Relaxed structures: Im-3m Nb(110) on P6222 NbSi2(10-10)

4 cells of Nb(110) on 1 of NbSi2(10-10), with [1-10] along [1-210]; the film is strained by +2.7% and −0.2% in the plane and −2.1% along its normal. The learned potential PET-MAD placed the film on the substrate, for up to three pairs of terminations. DFT then relaxed up to 6 Å on each side of the interface, with the rest of the substrate held and the rest of the film rigid, and the same atoms of each slab alone.

The interface (29 Nb and 18 Si atoms), relaxed in r2SCAN+rVV10:
47
Lattice="4.7846 0 0 0 6.5756 0 0 0 35.84" pbc="T T F"
Nb 4.781 2.188 6.92
Si 3.651 4.39 7.324
Si 1.13 6.562 7.315
Si 2.389 2.19 7.955
Nb 3.605 0.016 8.746
Nb 1.181 4.37 8.743
Si 0.003 2.193 9.541
Si 1.157 0.003 10.117
Si 3.627 4.379 10.116
Nb 2.391 2.191 10.824
Si 1.134 4.39 11.442
Si 3.652 6.57 11.446
Si 0 2.192 12.109
Nb 1.196 0 12.865
Nb 3.588 4.384 12.865
Si 2.392 2.192 13.616
Si 3.541 0.013 14.271
Si 1.243 4.371 14.27
Nb 0 2.192 14.956
Si 3.517 4.386 15.557
Si 1.267 6.573 15.557
Si 2.392 2.192 16.256
Nb 3.617 0.031 17
Nb 1.167 4.353 16.999
Si 0 2.192 17.922
Si 1.298 0.115 18.079
Si 3.486 4.268 18.078
Nb 2.392 2.193 19.37
Nb 2.393 5.48 20.01
Nb 4.652 0.573 20.087
Nb 0.133 3.814 20.085
Nb 2.377 0.586 22.219
Nb 0 2.195 22.227
Nb 2.409 3.805 22.219
Nb 0.001 5.483 22.298
Nb 0.001 0.553 24.502
Nb 2.393 2.196 24.502
Nb 0.001 3.84 24.502
Nb 2.393 5.484 24.502
Nb 2.393 0.55 26.807
Nb 0.001 2.194 26.807
Nb 2.393 3.838 26.807
Nb 0.001 5.482 26.807
Nb 0.002 0.545 28.992
Nb 2.394 2.189 28.992
Nb 0.002 3.833 28.992
Nb 2.394 5.476 28.992

The slab of P6222 NbSi2(10-10) alone (9 Nb and 18 Si atoms), relaxed in r2SCAN+rVV10:
27
Lattice="4.7846 0 0 0 6.5756 0 0 0 25.6" pbc="T T F"
Nb 4.781 2.188 7.215
Si 3.651 4.39 7.619
Si 1.13 6.562 7.609
Si 2.389 2.19 8.25
Nb 3.605 0.016 9.04
Nb 1.181 4.37 9.037
Si 0.003 2.193 9.835
Si 1.157 0.003 10.411
Si 3.627 4.379 10.41
Nb 2.391 2.191 11.119
Si 1.134 4.39 11.736
Si 3.652 6.57 11.741
Si 0 2.192 12.403
Nb 1.196 0 13.159
Nb 3.588 4.384 13.159
Si 2.392 2.192 13.914
Si 3.536 0.008 14.589
Si 1.249 4.375 14.588
Nb 0 2.191 15.19
Si 1.264 0.006 15.875
Si 3.522 4.377 15.874
Si 2.393 2.19 16.584
Nb 1.164 4.405 17.302
Nb 3.622 6.551 17.302
Si 0.002 2.19 17.91
Si 1.323 0.253 18.424
Si 3.463 4.126 18.421

The strained slab of Im-3m Nb(110) alone (20 Nb atoms), relaxed in r2SCAN+rVV10:
20
Lattice="4.7846 0 0 0 6.5756 0 0 0 22.4" pbc="T T F"
Nb 0.009 0.547 6.711
Nb 2.402 2.191 6.711
Nb 0.009 3.835 6.711
Nb 2.402 5.479 6.711
Nb 2.4 0.552 8.896
Nb 0.008 2.196 8.896
Nb 2.4 3.84 8.896
Nb 0.008 5.484 8.896
Nb 0.009 0.554 11.198
Nb 2.401 2.198 11.198
Nb 0.009 3.842 11.198
Nb 2.401 5.486 11.198
Nb 2.4 0.551 13.504
Nb 0.008 2.195 13.504
Nb 2.4 3.839 13.504
Nb 0.008 5.483 13.504
Nb 0.01 0.546 15.689
Nb 2.402 2.19 15.689
Nb 0.01 3.834 15.689
Nb 2.402 5.478 15.689

The interface (29 Nb and 18 Si atoms), relaxed in r2SCAN+rVV10:
47
Lattice="4.7846 0 0 0 6.5756 0 0 0 35.84" pbc="T T F"
Si 2.398 2.194 6.731
Nb 1.26 4.39 7.408
Nb 3.525 6.571 7.406
Si 0.001 2.194 8.077
Si 1.131 0.041 8.65
Si 3.649 4.344 8.653
Nb 2.39 2.193 9.461
Si 1.14 4.407 10.042
Si 3.647 6.554 10.042
Si 4.782 2.191 10.693
Nb 1.196 0 11.483
Nb 3.59 4.386 11.483
Si 2.392 2.192 12.22
Si 3.532 0 12.878
Si 1.253 4.384 12.878
Nb 0 2.192 13.562
Si 1.256 0.001 14.202
Si 3.528 4.384 14.203
Si 2.392 2.193 14.861
Nb 1.196 4.39 15.617
Nb 3.586 6.57 15.617
Si 4.783 2.193 16.442
Si 1.164 0.016 17.067
Si 3.617 4.369 17.067
Nb 2.391 2.192 17.682
Si 1.093 4.4 18.251
Si 3.688 6.56 18.251
Nb 3.548 4.551 19.885
Nb 1.23 6.409 19.885
Nb 3.597 1.436 20.286
Nb 1.179 2.948 20.286
Nb 1.193 4.694 22.357
Nb 3.582 6.272 22.358
Nb 1.197 1.329 22.455
Nb 3.578 3.062 22.454
Nb 3.583 1.375 24.668
Nb 1.191 3.019 24.668
Nb 3.583 4.663 24.668
Nb 1.191 6.307 24.668
Nb 1.19 1.373 26.974
Nb 3.582 3.017 26.974
Nb 1.19 4.661 26.974
Nb 3.582 6.304 26.974
Nb 3.584 1.367 29.159
Nb 1.192 3.011 29.159
Nb 3.584 4.655 29.159
Nb 1.192 6.299 29.159

The slab of P6222 NbSi2(10-10) alone (9 Nb and 18 Si atoms), relaxed in r2SCAN+rVV10:
27
Lattice="4.7846 0 0 0 6.5756 0 0 0 25.6" pbc="T T F"
Si 2.398 2.194 6.976
Nb 1.26 4.39 7.652
Nb 3.525 6.571 7.651
Si 0.001 2.194 8.322
Si 1.131 0.041 8.895
Si 3.649 4.344 8.898
Nb 2.39 2.193 9.705
Si 1.14 4.407 10.286
Si 3.647 6.554 10.286
Si 4.782 2.191 10.937
Nb 1.196 0 11.727
Nb 3.59 4.386 11.727
Si 2.392 2.192 12.464
Si 3.532 0 13.122
Si 1.253 4.384 13.122
Nb 4.783 2.191 13.816
Si 3.531 4.386 14.43
Si 1.253 6.574 14.442
Si 2.392 2.19 15.091
Nb 1.204 4.388 15.866
Nb 3.585 6.571 15.864
Si 4.783 2.189 16.686
Si 3.615 4.352 17.15
Si 1.162 6.571 17.243
Nb 2.385 2.197 17.792
Si 3.181 6.5 18.645
Si 1.75 4.506 18.689

The interface (29 Nb and 18 Si atoms), relaxed in r2SCAN+rVV10:
47
Lattice="4.7846 0 0 0 6.5756 0 0 0 35.84" pbc="T T F"
Si 1.038 0.24 6.926
Si 3.747 4.141 6.931
Si 2.395 2.189 7.331
Nb 1.241 4.4 8.047
Nb 3.549 6.554 8.048
Si 0.004 2.189 8.649
Si 3.656 4.407 9.487
Si 1.129 6.552 9.482
Nb 2.393 2.191 10.107
Si 3.642 0.017 10.753
Si 1.143 4.366 10.75
Si 0.001 2.192 11.37
Nb 1.196 0 12.153
Nb 3.588 4.384 12.153
Si 2.389 2.192 12.88
Si 1.252 4.395 13.586
Si 3.53 6.567 13.583
Nb 4.78 2.195 14.207
Si 3.53 4.386 14.91
Si 1.234 6.568 14.919
Si 2.389 2.199 15.406
Nb 3.572 0.023 16.303
Nb 1.21 4.362 16.339
Si 0.008 2.126 17.155
Si 3.6 4.477 17.725
Si 1.302 6.505 17.803
Nb 2.377 2.245 18.059
Nb 4.099 6.217 19.709
Nb 4.367 2.99 19.845
Nb 1.812 4.597 19.754
Nb 1.775 1.159 20.21
Nb 4.194 4.598 22.132
Nb 4.193 1.313 22.161
Nb 1.82 2.992 22.223
Nb 1.79 6.188 22.198
Nb 1.799 1.315 24.447
Nb 4.192 2.959 24.447
Nb 1.799 4.603 24.447
Nb 4.192 6.247 24.447
Nb 4.191 1.312 26.752
Nb 1.799 2.956 26.752
Nb 4.191 4.6 26.752
Nb 1.799 6.244 26.752
Nb 1.8 1.307 28.938
Nb 4.193 2.951 28.938
Nb 1.8 4.595 28.938
Nb 4.193 6.239 28.938

The slab of P6222 NbSi2(10-10) alone (9 Nb and 18 Si atoms), relaxed in r2SCAN+rVV10:
27
Lattice="4.7846 0 0 0 6.5756 0 0 0 25.6" pbc="T T F"
Si 1.038 0.24 7.214
Si 3.747 4.141 7.219
Si 2.395 2.189 7.619
Nb 1.241 4.4 8.335
Nb 3.549 6.554 8.336
Si 0.004 2.189 8.937
Si 3.656 4.407 9.775
Si 1.129 6.552 9.771
Nb 2.393 2.191 10.395
Si 3.642 0.017 11.041
Si 1.143 4.366 11.038
Si 0.001 2.192 11.658
Nb 1.196 0 12.441
Nb 3.588 4.384 12.441
Si 2.393 2.192 13.171
Si 1.253 4.391 13.873
Si 3.532 6.569 13.873
Nb 0.001 2.192 14.497
Si 1.266 0.011 15.193
Si 3.519 4.373 15.193
Si 2.393 2.192 15.773
Nb 3.609 0.007 16.585
Nb 1.177 4.377 16.586
Si 0.001 2.192 17.356
Si 1.287 0.031 17.941
Si 3.5 4.351 17.939
Nb 2.393 2.191 18.414
